Relaxed surfaces of NbAgCu2Te4 (P-42m)

Miller indices refer to the conventional cell with roughly a = 6.0 Å, c = 6.3 Å. A slab's termination, or an adsorbate's site, needn't be the most stable one. Unless it was free, the lattice is the bulk crystal's, which may come from another functional.

A (001) slab (4 Ag, 8 Cu, 4 Nb and 16 Te atoms), relaxed in r2SCAN:
32
Lattice="8.4836 0 0 0 8.4836 0 0 0 27.4645" pbc="T T F"
Ag 0 0 7.671
Te 4.242 2.116 9.012
Te 4.242 6.367 9.012
Te 0 2.266 9.101
Te 0 6.217 9.101
Nb 0 0 10.589
Cu 2.161 2.117 10.55
Cu 6.322 2.117 10.55
Nb 4.242 4.242 10.556
Cu 2.161 6.367 10.55
Cu 6.322 6.367 10.55
Te 2.215 0 12.043
Te 6.269 0 12.043
Te 2.019 4.242 12.05
Te 6.465 4.242 12.05
Ag 0 0 13.733
Ag 4.242 4.242 13.732
Te 4.242 2.027 15.422
Te 0 2.223 15.415
Te 0 6.26 15.415
Te 4.242 6.457 15.422
Nb 0 0 16.909
Cu 2.125 2.08 16.914
Cu 6.359 2.08 16.914
Nb 4.242 4.242 16.875
Cu 2.125 6.403 16.914
Cu 6.359 6.403 16.914
Te 1.976 4.242 18.364
Te 6.508 4.242 18.364
Te 2.125 0 18.452
Te 6.358 0 18.452
Ag 4.242 4.242 19.794

A (001) slab (2 Ag, 4 Cu, 2 Nb and 8 Te atoms), relaxed in r2SCAN with the first 8 atoms held:
16
Lattice="5.9988 0 0 0 5.9988 0 0 0 25.7807" pbc="T T F"
Te 1.565 1.565 10.365
Te 4.434 4.434 10.365
Ag 0 0 12.048
Te 4.434 1.565 13.732
Te 1.565 4.434 13.732
Nb 0 0 15.22
Cu 2.999 0 15.22
Cu 0 2.999 15.22
Te 4.499 1.5 7.348
Te 1.5 4.499 7.348
Cu 2.999 0 8.845
Cu 0 2.999 8.845
Nb 0 0 8.88
Te 1.607 1.607 16.724
Te 4.392 4.392 16.724
Ag 0 0 18.149

A (100) slab (6 Ag, 12 Cu, 6 Nb and 24 Te atoms), relaxed in r2SCAN:
48
Lattice="8.7298 0 0 0.4855 8.7163 0 0 0 32.7764" pbc="T T F"
Cu 0 0 7.789
Te 4.632 2.234 8.786
Te 4.583 6.482 8.786
Te 8.724 2.218 8.862
Te 0.491 6.498 8.862
Nb 4.608 4.358 10.348
Nb 0 0 10.447
Ag 2.366 2.145 10.367
Cu 6.626 2.166 10.41
Cu 2.589 6.551 10.41
Ag 6.85 6.571 10.367
Te 6.768 4.258 11.937
Te 2.447 4.458 11.937
Te 6.57 0.112 11.98
Te 2.645 8.604 11.98
Cu 0 0 13.406
Cu 4.608 4.358 13.366
Te 4.604 2.202 14.813
Te 8.735 2.16 14.834
Te 4.611 6.515 14.813
Te 0.48 6.556 14.834
Nb 0 0 16.398
Ag 2.312 2.17 16.388
Cu 6.663 2.174 16.388
Nb 4.608 4.358 16.378
Cu 2.552 6.543 16.388
Ag 6.903 6.546 16.388
Te 6.765 4.243 17.942
Te 2.45 4.473 17.942
Te 6.577 0.116 17.963
Te 2.639 8.6 17.963
Cu 0 0 19.41
Cu 4.608 4.358 19.371
Te 4.599 2.196 20.796
Te 8.75 2.163 20.84
Te 4.616 6.521 20.796
Te 0.465 6.554 20.84
Nb 4.608 4.358 22.33
Nb 0 0 22.429
Ag 2.334 2.115 22.409
Cu 6.653 2.137 22.366
Cu 2.562 6.579 22.366
Ag 6.881 6.601 22.409
Te 6.822 4.229 23.914
Te 2.393 4.487 23.914
Te 6.61 0.143 23.99
Te 2.605 8.574 23.99
Cu 4.608 4.358 24.987

A (102) slab (4 Ag, 8 Cu, 4 Nb and 16 Te atoms), relaxed in r2SCAN with the first 16 atoms held:
32
Lattice="5.9988 0 0 0 13.5708 0 0 0 28.0402" pbc="T T F"
Te 1.565 10.543 11.482
Te 4.434 3.85 11.656
Nb 0 5.928 12.24
Cu 2.999 5.928 12.24
Ag 0 12.713 12.24
Te 4.434 8.006 12.823
Te 1.565 1.313 12.997
Cu 0 3.276 13.641
Te 1.565 5.24 14.286
Te 4.434 12.117 14.459
Nb 0 0.625 15.043
Cu 2.999 0.625 15.043
Ag 0 7.41 15.043
Te 4.434 2.703 15.627
Te 1.565 9.58 15.801
Cu 0 11.544 16.445
Te 1.522 11.798 7.351
Cu 0.101 0.006 8.302
Te 4.48 9.178 8.804
Cu 2.988 11.22 9.416
Nb 5.971 11.208 9.46
Te 4.362 13.356 10.059
Te 1.502 6.526 10.186
Cu 0.004 8.556 10.82
Te 1.624 13.453 17.11
Te 4.451 6.833 17.28
Ag 0.049 1.986 17.638
Nb 0.009 8.853 17.839
Cu 3.004 8.898 17.852
Te 4.425 11.004 18.438
Te 1.602 8.07 19.861
Ag 0.193 10.288 20.342

A (111) slab (3 Ag, 6 Cu, 3 Nb and 12 Te atoms), relaxed in r2SCAN with the first 8 atoms held:
24
Lattice="8.4836 0 0 4.2418 7.63 0 0 0 23.5947" pbc="T T F"
Ag 4.242 0.278 10.916
Cu 6.363 4.093 10.916
Cu 10.605 4.093 10.916
Te 4.242 5.38 11.666
Te 8.484 5.278 11.819
Te 2.029 1.677 11.852
Te 6.454 1.677 11.852
Nb 4.242 2.914 12.679
Te 4.242 7.593 6.954
Cu 6.296 6.495 7.815
Cu 10.671 6.495 7.815
Ag 8.484 2.47 7.866
Te 4.242 0.116 8.116
Te 6.254 4.022 8.334
Te 10.713 4.022 8.334
Nb 8.484 5.261 9.145
Cu 2.105 1.731 14.439
Cu 6.379 1.731 14.439
Ag 4.242 5.539 14.426
Te 8.484 2.984 15.306
Te 4.242 2.909 15.353
Te 6.428 6.96 15.408
Te 10.54 6.96 15.408
Nb 8.484 0.53 16.122
